Relaxed structures: amorphous SiO2/HfO2 with an oxide layer of 75% Bi and 25% B

Each slab has the added oxide between SiO2 below and HfO2 above. Learned potentials melted, quenched and relaxed it. DFT then relaxed only its middle, for up to 12 steps.

A slab (B2Bi6Hf24O108Si24), relaxed in r2SCAN:
164
Lattice="10.5 0 0 0 10.5 0 0 0 30" pbc="T T F"
O 2.996 5.014 5.308
O 5.246 6.572 5.649
O 5.366 3.873 5.709
Si 4.455 5.193 6.011
O 7.318 8.254 6.243
O 0.257 4.085 6.272
O 7.016 1.911 6.448
Si 1.819 4.564 6.375
O 10.146 8.079 6.597
Si 5.887 7.631 6.733
O 3.101 0.407 6.829
O 2.465 3.141 6.897
Si 5.922 2.995 6.969
O 1.563 6.036 7.039
O 4.772 8.794 6.986
Si 8.675 8.676 7.081
O 8.685 10.321 7.13
O 2.119 8.527 7.415
Si 8.118 1.306 7.481
Si 0.922 7.451 7.478
Si 3.167 1.871 7.577
O 9.255 2.443 7.592
Si 3.418 9.474 7.562
O 4.739 2.2 7.725
Si 10.026 3.853 7.726
O 4.248 5.209 7.669
O 6.521 4.073 8.06
O 9.201 5.213 8.126
O 6.17 6.789 8.107
O 8.483 7.932 8.507
Si 5.619 5.339 8.579
O 7.323 1.287 8.896
O 0.644 3.569 8.88
O 2.486 1.594 9.032
Si 9.276 6.598 9.025
O 0.328 7.123 8.971
O 3.622 9.763 9.165
Si 2.776 0.342 10.053
O 5.738 5.431 10.17
O 9.344 0.445 10.319
Si 7.759 0.807 10.399
O 8.46 6.289 10.378
Si 0.525 3.486 10.486
O 1.357 10.146 10.496
O 9.459 3.852 10.754
Si 7.008 5.99 11.05
O 7.037 9.971 10.967
Si 0.188 0.533 11.19
O 0.761 2.042 11.158
O 1.628 4.425 11.208
O 3.508 0.819 11.414
O 7.525 2.102 11.364
O 6.492 7.381 11.697
Si 8.291 3.456 11.816
O 7.275 4.715 12.026
Si 7.189 8.822 12.136
O 8.721 8.461 12.453
O 10.421 0.14 12.734
Si 2.343 4.325 12.695
O 3.422 3.083 12.8
Si 3.441 1.433 12.934
O 2.933 5.796 13.004
O 9.052 3.19 13.203
Bi 10.384 7.637 13.331
O 6.416 9.329 13.433
O 2.079 1.101 13.735
O 1.101 3.999 13.721
O 9.563 5.736 13.73
O 4.626 0.735 13.778
Si 10.007 4.214 14.023
Bi 4.644 6.55 14.048
Si 0.64 0.545 14.166
Si 5.257 9.858 14.482
O 4.179 8.614 14.573
O 0.843 9.584 14.881
O 10.23 1.48 15.052
O 9.783 7.964 15.386
O 4.189 5.146 15.511
O 9.799 3.853 15.576
Bi 6.047 4.018 15.941
B 0.121 8.968 15.915
O 5.99 10.23 15.858
B 9.775 2.421 16.124
O 8.43 2.146 16.535
Bi 1.695 4.1 16.715
Bi 7.912 0.15 16.84
Bi 8.887 6.296 16.878
O 5.339 2.542 17.11
O 6.455 5.708 17.14
O 0.316 2.475 17.16
O 0.474 5.759 17.18
O 0.145 9.281 17.181
O 6.885 0.43 18.66
O 1.669 4.071 18.844
O 9.34 7.165 18.75
O 6.817 7.713 18.92
O 1.587 0.638 18.972
O 9.543 0.607 18.967
O 6.82 4.047 19.035
O 4.332 4.195 18.956
O 4.31 7.629 19
O 4.403 0.551 19.091
Hf 5.554 2.405 19.125
O 9.613 4.108 19.107
O 1.418 7.601 19.117
Hf 5.707 5.861 19.164
Hf 0.501 9.45 19.23
Hf 0.335 2.301 19.294
Hf 0.423 5.809 19.389
Hf 5.549 9.301 19.382
Hf 8.216 0.564 20.503
Hf 2.981 0.655 20.517
Hf 8.184 4.032 20.512
Hf 3.076 4.107 20.522
Hf 2.966 7.582 20.52
Hf 8.188 7.58 20.486
O 7.071 2.196 20.599
O 1.83 2.411 20.715
O 7.106 5.861 20.676
O 1.908 9.4 20.744
O 1.882 5.774 20.781
O 9.642 9.227 20.805
O 7.059 9.382 20.777
O 4.374 2.404 20.918
O 4.41 5.851 20.946
O 9.596 2.285 20.962
O 9.632 5.919 20.986
O 4.383 9.301 21.009
O 3.231 0.598 22.636
O 8.482 0.598 22.626
O 3.232 4.077 22.635
O 8.483 4.075 22.627
O 3.245 7.586 22.631
O 8.496 7.587 22.622
O 0.512 0.589 22.832
O 5.76 0.588 22.831
O 0.513 4.082 22.833
O 5.761 4.082 22.831
O 0.523 7.585 22.823
O 5.771 7.586 22.819
Hf 4.644 2.336 23.122
Hf 9.896 2.334 23.116
Hf 4.656 5.835 23.113
Hf 9.909 5.833 23.109
Hf 4.656 9.336 23.115
Hf 9.908 9.335 23.107
Hf 1.986 0.586 24.223
Hf 7.239 0.587 24.214
Hf 1.988 4.081 24.222
Hf 7.239 4.082 24.215
Hf 1.994 7.584 24.216
Hf 7.246 7.585 24.207
O 0.838 2.334 24.645
O 3.282 2.337 24.604
O 6.091 2.336 24.644
O 8.533 2.336 24.595
O 0.849 5.838 24.64
O 3.29 5.834 24.586
O 6.101 5.84 24.636
O 8.54 5.834 24.577
O 0.848 9.332 24.638
O 3.29 9.337 24.587
O 6.102 9.333 24.637
O 8.541 9.338 24.576

A slab (B2Bi6Hf24O108Si24), relaxed in r2SCAN:
164
Lattice="10.5 0 0 0 10.5 0 0 0 30" pbc="T T F"
O 10.183 8.895 5.488
O 0.717 1.18 5.712
O 10.373 3.712 5.837
O 9.416 6.224 5.76
O 7.665 4.291 6.109
O 4.187 0.811 6.206
Si 0.645 10.102 6.183
O 5.076 3.48 6.251
Si 9.2 7.764 6.254
O 7.568 8.087 6.308
O 2.205 9.547 6.339
O 2.51 2.918 6.388
Si 9.216 4.729 6.413
Si 0.905 2.618 6.514
O 4.89 8.663 6.661
Si 3.995 2.358 6.78
O 5.842 6.102 6.819
Si 6.223 4.49 6.857
Si 3.746 9.859 6.88
Si 6.169 7.696 7.117
O 10.27 10.38 7.517
O 9.73 7.758 7.789
O 9.373 4.705 8.043
O 0.59 2.769 8.134
O 4.166 2.169 8.4
O 6.368 3.982 8.385
Si 9.988 9.17 8.53
O 3.679 10.112 8.5
O 6.127 0.39 8.682
O 6.428 7.874 8.74
Si 10.389 3.931 9.056
Si 4.596 0.791 9.163
O 0.977 9.071 9.151
O 8.571 9.499 9.208
O 1.072 4.852 9.583
O 2.755 6.976 9.7
Si 7.284 10.355 9.693
Si 6.358 4.634 9.878
O 7.088 6.022 10.18
Si 1.781 8.202 10.234
O 8.009 1.162 10.312
O 9.613 3.28 10.341
O 4.793 4.567 10.386
Si 1.805 5.895 10.519
Si 6.768 7.714 10.452
O 4.397 1.04 10.713
O 6.524 9.395 10.709
O 7.052 3.559 10.894
Si 8.301 2.562 10.981
O 0.826 7.09 11.058
O 2.463 9.193 11.292
O 5.535 7.356 11.547
O 8.263 7.904 11.455
O 2.562 5.035 11.68
Si 4.069 4.415 11.796
O 10.443 9.676 11.799
O 2 1.083 12.041
Si 3.633 1.31 12.089
Si 1.463 10.034 12.277
O 3.866 2.918 12.414
Si 9.153 8.832 12.426
O 8.404 2.28 12.597
O 4.809 5.273 12.969
Si 5.16 6.93 13.024
O 4.274 0.349 13.189
O 8.46 10.128 13.23
O 0.247 5.353 13.485
O 9.696 7.861 13.621
Si 8.823 1.141 13.676
O 3.946 7.722 13.695
Bi 7.466 5.059 13.754
O 1.668 9.599 13.806
Bi 1.527 3.796 14.028
O 6.396 6.838 14.107
O 10.298 1.62 14.172
Si 10.155 6.539 14.416
Bi 3.562 9.546 14.63
O 8.816 5.898 15.146
O 8.114 1.376 15.181
O 6.45 4.065 15.319
O 2.725 5.098 15.328
O 3.008 1.817 15.49
O 5.277 1.06 15.601
O 0.619 6.924 15.657
B 4.321 1.951 15.889
O 0.592 3.691 16.061
Hf 10.007 2.008 16.195
O 1.108 0.723 16.265
Hf 6.726 2.279 16.392
Bi 4.576 5.109 16.359
B 2.257 1.333 16.569
O 4.708 3.017 16.681
Bi 8.134 8.036 16.682
O 8.489 3.231 16.999
Hf 1.329 5.638 16.978
O 6.916 9.468 17.532
O 2.76 1.396 17.817
O 7.26 6.431 17.821
O 2.927 4.65 17.898
O 2.288 7.146 18.018
O 9.886 1.131 18.076
O 10.171 5.49 18.248
O 9.679 8.14 18.18
O 6.481 1.546 18.27
Bi 0.9 9.604 18.317
Hf 8.291 4.637 18.399
O 6.344 4.395 19.011
O 3.009 9.635 19.184
Hf 6.605 9.806 19.428
O 5.109 8.197 19.533
Hf 3.035 1.122 19.753
O 1.366 2.913 19.774
O 8.45 3.154 19.8
Hf 2.818 4.316 19.808
Hf 6.381 6.658 19.762
Hf 10.052 6.949 19.806
Hf 3.027 7.71 19.794
Hf 10.036 1.906 19.872
Hf 6.329 2.521 19.933
O 4.254 2.901 19.933
O 7.673 8.223 19.953
O 1.012 8.293 20.118
O 1.059 0.464 20.293
O 4.961 0.483 20.316
O 8.04 0.559 20.334
O 1.324 5.723 20.344
O 4.363 5.819 20.278
O 8.317 5.766 20.287
O 2.915 1.732 21.959
O 6.414 1.73 21.96
O 9.92 1.734 21.961
O 2.913 6.982 21.958
O 6.418 6.978 21.955
O 9.925 6.984 21.959
O 2.911 4.454 22.156
O 6.414 4.452 22.152
O 9.915 4.455 22.152
O 2.916 9.705 22.159
O 6.415 9.702 22.153
O 9.917 9.705 22.158
Hf 1.166 0.32 22.445
Hf 4.664 0.318 22.444
Hf 8.164 0.317 22.445
Hf 1.164 5.571 22.442
Hf 4.662 5.566 22.438
Hf 8.163 5.567 22.44
Hf 2.911 2.982 23.544
Hf 6.411 2.98 23.544
Hf 9.914 2.984 23.545
Hf 2.915 8.23 23.544
Hf 6.415 8.228 23.542
Hf 9.918 8.233 23.546
O 1.165 1.69 23.918
O 4.663 1.685 23.917
O 8.16 1.685 23.916
O 1.165 6.938 23.918
O 4.666 6.933 23.911
O 8.165 6.935 23.911
O 1.161 4.132 23.971
O 4.663 4.126 23.966
O 8.163 4.128 23.967
O 1.167 9.38 23.974
O 4.667 9.375 23.969
O 8.163 9.377 23.97

A slab (B2Bi6Hf24O108Si24), relaxed in r2SCAN:
164
Lattice="10.5 0 0 0 10.5 0 0 0 29" pbc="T T F"
O 1.71 0.561 5.012
O 2.025 3.406 5.139
O 2.77 6.049 5.402
O 9.518 6.581 5.392
O 8.828 3.955 5.45
O 4.935 7.755 5.515
O 2.35 8.626 5.52
O 10.242 9.147 5.486
Si 1.447 2 5.733
O 10.325 1.927 5.856
Si 1.227 9.735 5.855
O 7.623 1.511 5.96
Si 3.375 7.465 5.97
Si 2.111 4.739 6.116
O 7.717 8.217 6.066
Si 8.882 2.516 6.228
Si 9.522 5.212 6.234
Si 9.323 7.994 6.174
Si 6.15 8.318 6.486
O 0.576 4.932 6.614
O 5.924 9.937 6.579
Si 6.875 0.625 7.127
O 2.175 1.933 7.19
O 3.033 4.495 7.411
O 1.116 10.161 7.445
O 8.635 5.38 7.602
O 3.365 7.484 7.596
O 9.944 7.774 7.68
O 8.842 2.826 7.825
O 5.944 7.46 7.866
O 8.086 10.448 7.972
O 5.98 1.523 8.119
Si 1.67 0.915 8.342
Si 8.258 4.146 8.577
Si 4.543 7.228 8.685
O 6.67 3.954 8.8
Si 3.404 4.441 8.971
Si 5.789 2.681 9.214
Si 10.398 8.082 9.204
O 2.692 0.071 9.341
O 4.254 3.098 9.259
O 4.327 5.744 9.307
O 0.887 1.873 9.398
O 1.484 8.241 9.434
Si 8.3 10.277 9.572
O 4.178 8.372 9.778
O 9.642 9.418 9.751
O 2.11 4.21 9.921
O 8.959 4.239 10.001
O 9.878 6.869 10.124
Si 2.731 9.101 10.06
O 8.589 1.219 10.283
O 6.949 9.683 10.277
Si 1.498 2.843 10.582
O 6.25 2.32 10.724
O 7.429 6.809 11.172
Si 7.612 1.8 11.441
Si 9.374 4.008 11.531
Si 9 6.816 11.482
O 2.423 1.999 11.583
O 0.295 3.272 11.587
O 4.75 0.177 11.685
O 2.486 9.039 11.686
Si 6.182 9.972 11.713
O 8.316 3 12.244
O 3.872 6.76 12.206
O 9.389 5.423 12.269
O 7.22 0.584 12.417
O 9.502 7.986 12.493
Bi 5.974 6.474 12.719
O 6.143 8.686 12.701
Si 2.895 7.881 12.828
Bi 4.114 1.804 13.002
Bi 0.913 0.656 13.141
O 1.442 7.348 13.367
Si 10.452 7.81 13.816
O 2.734 0.602 13.953
O 3.681 8.493 14.107
O 0.048 9.357 14.42
O 5.511 0.59 14.601
O 6.62 2.711 14.842
O 6.614 7.263 14.797
Hf 5.415 8.995 14.788
B 6.634 1.323 14.878
O 9.741 6.854 14.879
O 0.205 1.457 15.072
O 2.968 3.362 15.061
O 7.784 0.663 15.161
O 7.998 4.559 15.703
Hf 9.444 10.482 15.799
B 7.224 3.444 15.873
Bi 1.088 3.304 16.129
Hf 8.159 6.661 16.103
O 8.481 8.744 16.543
O 5.103 8.826 16.63
Bi 4.139 3.509 16.888
O 6.991 3.022 17.153
O 2.425 2.268 17.462
O 9.488 5.969 17.646
O 9.583 0.482 17.722
O 2.947 5.055 17.654
O 6.849 5.902 17.673
O 9.958 3.164 17.951
O 6.446 0.258 18.077
Bi 1.137 9.306 18.088
Hf 8.314 4.246 18.155
O 3.07 10.203 18.253
Hf 4.883 9.332 18.502
Hf 8.126 9.53 18.49
O 1.527 7.47 18.945
O 4.6 2.512 19.089
O 4.359 7.489 19.09
O 9.649 8.437 19.149
O 6.709 8.366 19.202
Hf 2.824 1.475 19.439
Hf 2.932 6.016 19.369
Hf 9.953 1.753 19.504
Hf 6.218 6.461 19.487
Hf 10.127 6.553 19.489
Hf 6.335 1.607 19.557
O 8.02 2.811 19.612
O 1.01 0.054 19.801
O 1.22 2.517 19.882
O 8.201 5.519 19.918
O 8.223 0.285 20.039
O 4.732 5.185 20.02
O 1.12 5.294 20.033
O 4.767 0.165 20.088
O 2.918 1.297 21.648
O 9.912 1.301 21.642
O 2.926 6.546 21.643
O 9.917 6.547 21.638
O 6.433 6.552 21.647
O 6.418 1.304 21.653
O 2.923 4.018 21.844
O 6.422 4.025 21.85
O 9.922 4.019 21.839
O 2.925 9.27 21.835
O 6.423 9.274 21.842
O 9.919 9.273 21.832
Hf 1.172 5.132 22.125
Hf 4.673 5.137 22.132
Hf 8.175 5.14 22.129
Hf 1.171 10.386 22.121
Hf 4.673 10.389 22.133
Hf 8.171 10.393 22.127
Hf 2.919 2.547 23.235
Hf 9.918 2.548 23.231
Hf 6.42 2.554 23.239
Hf 2.924 7.8 23.226
Hf 6.428 7.802 23.232
Hf 9.923 7.801 23.222
O 1.163 1.252 23.596
O 4.666 1.255 23.609
O 8.171 1.259 23.605
O 1.172 6.504 23.591
O 4.678 6.505 23.602
O 8.182 6.508 23.604
O 1.174 8.946 23.646
O 1.17 3.695 23.659
O 4.667 3.698 23.664
O 8.172 3.702 23.66
O 4.673 8.946 23.656
O 8.176 8.952 23.653

A slab (B2Bi6Hf24O108Si24), relaxed in r2SCAN:
164
Lattice="10.5 0 0 0 10.5 0 0 0 30" pbc="T T F"
O 8.546 9.016 5.423
O 9.991 1.163 5.62
O 8.214 6.169 5.653
O 1.482 3.083 6.049
O 9.409 3.753 6.066
O 6.736 4.058 6.249
Si 7.879 7.685 6.187
Si 9.007 10.452 6.175
O 2.165 5.665 6.332
O 6.249 7.796 6.342
O 7.59 0.715 6.392
Si 10.462 2.546 6.409
Si 8.198 4.75 6.496
O 3.49 7.952 6.636
O 4.088 3.887 6.669
Si 2.477 4.132 6.817
O 5.176 10.099 6.858
Si 4.969 8.501 7.08
Si 2.273 7.023 7.23
Si 5.566 3.624 7.297
O 0.841 7.789 7.279
Si 6.334 0.602 7.41
O 9.816 9.944 7.5
O 5.664 2.043 7.61
O 8.616 7.689 7.624
O 10.492 2.224 7.992
Si 10.016 8.405 8.001
O 8.33 4.993 8.113
O 2.137 4.033 8.401
O 5.89 4.426 8.696
O 4.992 8.235 8.669
O 6.987 0.029 8.775
O 2.608 6.528 8.755
O 2.162 1.317 9.432
Si 0.579 1.691 9.412
Si 7.31 4.896 9.377
Si 2.149 5.144 9.554
O 10.068 8.36 9.623
O 4.615 0.427 9.868
O 6.828 6.418 9.869
O 10.387 0.351 9.979
Si 5.747 7.647 10.052
Si 6.172 0.033 10.221
O 0.643 5.292 10.213
O 8.403 4.301 10.423
O 0.166 2.81 10.504
Si 3.246 0.905 10.605
O 3.329 4.735 10.561
O 6.426 9.001 10.684
Si 10.001 4.247 10.847
Si 10.001 9.518 10.756
O 4.607 7.249 11.097
Bi 2.655 8.058 11.211
O 6.61 1.136 11.295
O 3.362 2.269 11.506
O 2.783 10.227 11.595
Si 3.958 3.773 11.73
O 5.574 3.548 11.79
O 8.837 9.914 11.843
O 0.404 8.882 12.016
O 9.944 4.41 12.443
Si 6.411 2.256 12.479
O 7.939 2.689 12.812
O 2.561 7.087 13.008
O 3.359 4.432 13.069
Si 9.799 9.482 13.139
Si 8.989 3.685 13.579
O 5.593 1.705 13.746
Bi 1.299 1.835 13.686
Si 2.963 5.807 13.891
O 0.062 0.09 14.058
O 9.019 8.634 14.243
O 10.011 2.834 14.543
O 8.106 4.695 14.462
O 1.619 5.358 14.691
O 4.173 6.214 14.898
O 2.672 1.294 15.078
Bi 6.997 6.966 15.4
Hf 4.622 1.721 15.578
O 4.158 3.519 15.88
B 1.009 5.505 15.907
O 10.297 6.143 16.008
Bi 9.397 9.696 16.151
O 6.639 2.162 16.491
Bi 8.042 3.745 16.534
O 6.498 5.273 16.597
O 8.669 7.721 16.704
Bi 4.219 5.303 16.806
O 5.902 8.085 16.828
O 0.419 8.377 16.888
O 1.614 5.008 17.015
B 10 7.127 16.98
O 4.723 0.852 17.389
O 10.21 6.683 18.405
Hf 6.162 1.577 18.531
O 10.058 10.423 18.581
O 7.689 2.992 18.682
O 10.296 3.194 18.697
Hf 6.298 8.27 18.729
O 7.176 10.228 18.688
O 7.619 6.831 18.808
O 2.231 6.881 18.83
O 2.116 10.276 18.807
O 2.281 3.159 18.859
Hf 0.939 8.559 18.936
O 5.247 3.671 19.029
Hf 0.961 4.92 18.968
Hf 0.855 1.505 19.166
O 5.229 6.372 19.194
Si 5.766 4.979 19.883
O 4.595 8.678 19.872
O 4.651 1.38 20.086
Hf 8.845 6.815 20.25
Hf 8.609 10.293 20.227
Hf 3.583 3.158 20.328
Hf 8.814 3.184 20.257
Hf 3.496 6.821 20.337
O 9.965 8.528 20.308
Hf 3.457 10.266 20.303
O 9.845 5.028 20.37
O 9.954 1.473 20.592
O 7.4 1.468 20.721
O 7.204 4.922 20.657
O 2.125 5.042 20.674
O 7.417 8.55 20.74
O 2.151 1.493 20.789
O 2.175 8.519 20.774
O 4.579 4.955 21.001
O 3.253 3.248 22.4
O 8.503 3.249 22.407
O 3.255 6.746 22.398
O 8.506 6.745 22.405
O 3.254 10.244 22.398
O 8.507 10.246 22.407
O 0.725 3.251 22.595
O 5.978 3.252 22.598
O 0.728 6.75 22.597
O 5.979 6.752 22.599
O 0.727 10.251 22.598
O 5.979 10.253 22.597
Hf 1.841 1.502 22.882
Hf 7.093 1.502 22.89
Hf 1.842 5.001 22.883
Hf 7.094 5.002 22.892
Hf 1.843 8.501 22.883
Hf 7.095 8.502 22.89
Hf 4.506 3.25 23.984
Hf 9.759 3.25 23.989
Hf 9.758 6.75 23.989
Hf 4.506 6.751 23.985
Hf 4.506 10.25 23.983
Hf 9.759 10.25 23.99
O 0.404 1.502 24.411
O 3.211 1.499 24.353
O 5.652 1.501 24.411
O 8.463 1.502 24.363
O 0.406 5 24.409
O 3.213 5.002 24.355
O 5.653 5 24.412
O 8.464 5.002 24.365
O 0.405 8.502 24.41
O 3.213 8.498 24.356
O 5.653 8.503 24.411
O 8.465 8.498 24.364

A slab (B2Bi6Hf24O108Si24), relaxed in r2SCAN:
164
Lattice="10.5 0 0 0 10.5 0 0 0 29" pbc="T T F"
O 1.194 2.421 5.001
O 9.444 0.815 5.36
O 3.773 2.955 5.426
O 1.853 4.984 5.383
O 1.628 7.661 5.478
O 5.391 8.342 5.634
Si 2.246 3.444 5.718
O 3.962 6.274 5.705
O 7.312 9.922 5.659
O 5.031 0.62 5.774
Si 0.433 1.247 5.822
O 1.341 10.381 5.779
O 9.752 8.802 5.949
Si 2.404 6.354 6.073
O 6.418 5.698 6.205
Si 0.856 8.887 6.217
Si 5.823 9.786 6.248
Si 8.786 10.09 6.212
Si 4.861 2.137 6.333
O 6.269 3.005 6.345
Si 5.295 6.881 6.348
Si 6.443 4.4 7.197
O 0.125 1.775 7.326
O 2.088 3.343 7.317
O 2.34 6.485 7.702
O 1.108 8.76 7.814
O 8.699 10.322 7.827
O 4.353 1.982 7.884
O 5.27 7.155 7.95
O 5.719 9.681 7.877
O 5.158 4.375 8.193
O 7.704 4.504 8.229
Si 0.986 2.712 8.306
Si 1.553 7.498 8.716
Si 5.941 8.342 8.806
Si 4.82 3.008 9.036
O 0.121 3.906 8.953
O 7.524 8.336 9.13
Si 8.954 4.124 9.331
Si 8.351 9.753 9.287
O 1.506 1.662 9.377
O 0.49 6.663 9.55
O 6.127 2.562 9.796
O 2.558 8.124 9.86
O 3.566 0.107 9.979
O 7.487 0.353 10.073
O 8.608 2.755 10.119
O 9.68 9.418 10.135
O 3.649 2.858 10.185
O 5.14 8.493 10.181
Si 2.765 1.465 10.311
O 8.989 5.386 10.38
Si 3.683 9.079 10.519
Si 7.323 1.87 10.637
Si 10.311 6.153 10.93
Si 9.92 9.178 11.721
O 2.243 1.376 11.822
O 0.704 5.138 11.845
O 10.163 7.521 11.866
O 3.604 9.109 12.139
O 0.843 9.913 12.058
O 6.974 1.861 12.188
B 1.627 0.412 12.61
O 8.721 9.657 12.641
Bi 4.332 2.911 13.096
Si 0.851 4.348 13.328
O 5.044 4.828 13.298
O 5.173 7.45 13.412
O 2.394 3.792 13.467
Bi 1.819 7.365 13.512
Si 4.542 8.94 13.508
O 5.584 10.134 13.64
Bi 7.573 0.374 13.937
O 1.922 0.519 13.898
O 10.212 3.441 13.91
Si 4.984 6.09 14.304
O 0.795 5.675 14.381
O 0.729 8.615 14.727
O 3.358 8.811 14.652
O 3.442 6.208 14.985
O 4.624 2.576 15.274
O 6.07 6.003 15.467
O 8.001 9.378 15.478
Hf 2.125 10.249 15.682
Bi 9.862 4.924 16.048
O 9.084 6.832 15.952
Hf 9.697 8.729 16.075
Bi 2.808 3.816 16.18
O 0.082 0.158 16.265
O 1.588 1.836 16.273
O 3.971 0.228 16.358
B 0.316 1.472 16.647
Si 4.769 1.586 16.603
Hf 3.019 7.025 16.926
O 1.347 5.43 17.115
Bi 6.751 7.217 17.075
O 1.727 8.646 17.125
O 6.248 1.559 17.235
O 9.91 2.198 17.354
O 4.025 5.26 17.405
O 4.628 8.027 17.455
O 3.9 2.424 17.747
O 9.715 8.781 18.119
O 9.625 5.486 18.341
O 6.508 5.516 18.516
O 6.657 9.16 18.71
O 2.652 6.856 18.954
O 1.386 1.81 19.09
Hf 1.192 8.914 19.138
Hf 6.577 1.919 19.181
Hf 1.05 5.434 19.209
Hf 4.507 5.37 19.346
Hf 4.745 9.031 19.306
O 2.893 9.919 19.256
Hf 9.853 1.977 19.381
O 8.056 3.259 19.38
O 8.115 0.715 19.513
Hf 3.145 2.145 19.618
O 2.724 4.151 19.562
Hf 8.448 9.135 19.622
Hf 8.215 5.343 19.668
O 5.215 0.528 19.967
O 5.297 3.523 19.983
O 0.423 7.227 20.047
O 8.013 7.255 20.005
O 0.006 10.413 19.988
O 0.052 3.823 20.078
O 5.104 7.199 20.074
O 4.013 1.969 21.646
O 9.263 1.97 21.644
O 4.012 5.471 21.645
O 9.262 5.472 21.643
O 4.011 8.969 21.643
O 9.262 8.972 21.643
O 1.291 1.963 21.84
O 6.54 1.964 21.841
O 1.29 5.461 21.84
O 6.541 5.462 21.842
O 1.29 8.963 21.84
O 6.54 8.963 21.839
Hf 0.177 0.213 22.129
Hf 5.427 0.212 22.128
Hf 0.178 3.713 22.128
Hf 5.428 3.714 22.13
Hf 0.178 7.213 22.126
Hf 5.428 7.213 22.128
Hf 2.763 1.962 23.23
Hf 8.014 1.963 23.23
Hf 2.763 5.462 23.229
Hf 8.014 5.463 23.228
Hf 2.764 8.961 23.228
Hf 8.013 8.963 23.229
O 4.059 0.214 23.6
O 9.309 0.218 23.602
O 4.058 3.717 23.601
O 9.309 3.718 23.599
O 4.059 7.217 23.601
O 9.309 7.218 23.599
O 1.618 0.212 23.654
O 6.868 0.213 23.653
O 1.617 3.711 23.655
O 6.868 3.713 23.657
O 1.618 7.211 23.652
O 6.869 7.213 23.654

A slab (B2Bi6Hf24O108Si24), relaxed in r2SCAN:
164
Lattice="10.5 0 0 0 10.5 0 0 0 29" pbc="T T F"
O 4.05 3.231 5.037
O 6.595 4.036 5.11
O 1.349 4.02 5.29
O 7.47 6.649 5.301
O 6.12 1.372 5.447
O 3.249 5.728 5.52
O 5.039 7.69 5.456
Si 5.555 2.891 5.622
O 9.084 4.483 5.709
O 6.96 9.418 5.657
Si 2.902 4.169 5.77
Si 7.578 5.099 5.874
Si 6.583 7.89 5.937
O 8.576 0.774 6.129
Si 0.034 3.964 6.274
Si 3.808 7.034 6.284
Si 7.029 0.372 6.383
O 2.605 8.134 6.394
O 0.534 10.145 6.626
O 0.008 2.388 6.662
Si 9.966 0.881 6.939
O 5.448 2.96 7.229
Si 1.488 8.949 7.28
O 2.979 3.756 7.361
O 6.995 5.216 7.41
O 0.316 5.029 7.466
O 6.71 7.757 7.561
O 4.504 6.445 7.658
O 0.514 7.755 7.836
O 6.599 0.377 8.008
Si 6.077 6.374 8.128
Si 4.164 3.02 8.185
O 2.411 9.719 8.366
O 9.461 0.794 8.468
Si 0.559 6.25 8.477
O 3.743 1.508 8.594
O 2.176 6.093 8.833
Si 2.607 0.55 9.235
O 1.279 1.456 9.265
O 4.071 4.032 9.462
Si 6.623 0.581 9.627
O 6.347 6.262 9.697
Si 10.317 1.088 9.812
O 6.835 2.208 9.896
Si 3.067 5.264 9.906
O 10.299 6.014 9.886
O 5.248 0.191 10.384
O 7.72 10.156 10.389
O 9.789 2.363 10.62
O 2.774 10.493 10.73
O 4.026 6.231 10.775
O 10.254 10.324 10.81
O 1.938 4.761 10.957
Si 5.582 5.917 11.083
Si 6.701 2.982 11.313
Si 0.561 5.548 11.264
O 5.787 4.313 11.385
Si 8.86 9.818 11.507
Si 4.136 0.052 11.579
O 9.013 8.22 11.777
O 8.038 3.559 12.012
Si 9.579 3.039 12.055
O 10.266 4.491 12.142
O 0.661 6.804 12.277
O 6.312 1.844 12.379
O 6.093 6.726 12.364
O 4.424 9.228 12.441
O 3.894 1.342 12.577
O 8.547 10.459 12.944
Si 9.879 7.543 12.988
O 10.065 2.305 13.387
Si 5.122 1.904 13.485
Bi 6.072 8.563 13.482
O 8.92 6.626 13.897
O 0.116 8.597 14.004
O 5.069 3.35 14.158
Bi 6.776 4.721 14.205
O 5.495 0.676 14.503
Bi 10.357 3.839 14.944
Bi 9.69 10.443 14.856
O 4.868 7.591 14.982
O 8.276 3.74 15.245
Bi 1.964 7.9 15.56
O 8.281 9.063 15.75
B 5.486 0.743 15.895
O 6.343 6.067 16.14
B 5.366 7.086 16.13
Bi 8.916 7.129 16.137
O 0.518 2.355 16.189
O 0.692 6.329 16.178
O 0.919 9.517 16.29
O 5.45 10.051 16.52
O 5.502 1.933 16.554
O 4.998 7.469 17.423
O 10.133 4.312 17.946
O 2.237 7.739 17.935
O 10.036 0.658 18.022
O 2.127 0.761 18.142
O 2.138 4.209 18.088
O 7.459 4.246 18.09
O 4.941 4.275 18.135
O 7.463 7.645 18.107
O 10.136 7.776 18.077
O 7.186 0.688 18.228
Hf 0.794 2.455 18.165
Hf 6.293 9.368 18.185
Hf 6.214 2.608 18.267
Hf 0.839 5.922 18.291
Hf 0.785 9.578 18.341
Hf 6.179 5.868 18.387
O 4.603 9.505 19.295
O 4.653 2.222 19.481
Hf 3.473 4.193 19.542
Hf 3.45 7.731 19.544
Hf 8.719 0.729 19.598
Hf 8.829 4.225 19.593
Hf 3.361 0.723 19.663
O 9.912 2.481 19.721
O 4.658 6.149 19.735
Hf 8.815 7.742 19.674
O 9.944 5.981 19.833
O 9.893 9.493 19.904
O 2.146 6.005 19.985
O 2.127 9.423 20.05
O 7.362 9.403 20.043
O 2.177 2.497 20.065
O 7.396 2.512 20.057
O 7.394 5.957 20.06
O 3.289 0.723 21.724
O 8.538 0.724 21.717
O 3.287 4.22 21.725
O 8.536 4.221 21.72
O 3.284 7.718 21.718
O 8.534 7.719 21.713
O 0.759 0.723 21.918
O 6.006 0.719 21.915
O 0.756 4.221 21.919
O 6.005 4.218 21.917
O 0.753 7.721 21.908
O 6.004 7.72 21.907
Hf 1.873 2.472 22.209
Hf 7.122 2.47 22.202
Hf 1.87 5.972 22.202
Hf 7.12 5.97 22.196
Hf 1.87 9.47 22.2
Hf 7.12 9.469 22.194
Hf 4.535 0.717 23.309
Hf 9.784 0.719 23.305
Hf 4.534 4.219 23.31
Hf 9.781 4.22 23.308
Hf 4.533 7.718 23.302
Hf 9.781 7.72 23.3
O 0.427 2.471 23.732
O 3.236 2.473 23.688
O 5.679 2.467 23.728
O 8.484 2.472 23.679
O 0.426 5.973 23.726
O 3.234 5.973 23.68
O 5.678 5.971 23.724
O 8.483 5.975 23.675
O 0.428 9.467 23.724
O 3.236 9.468 23.675
O 5.679 9.466 23.724
O 8.485 9.471 23.67
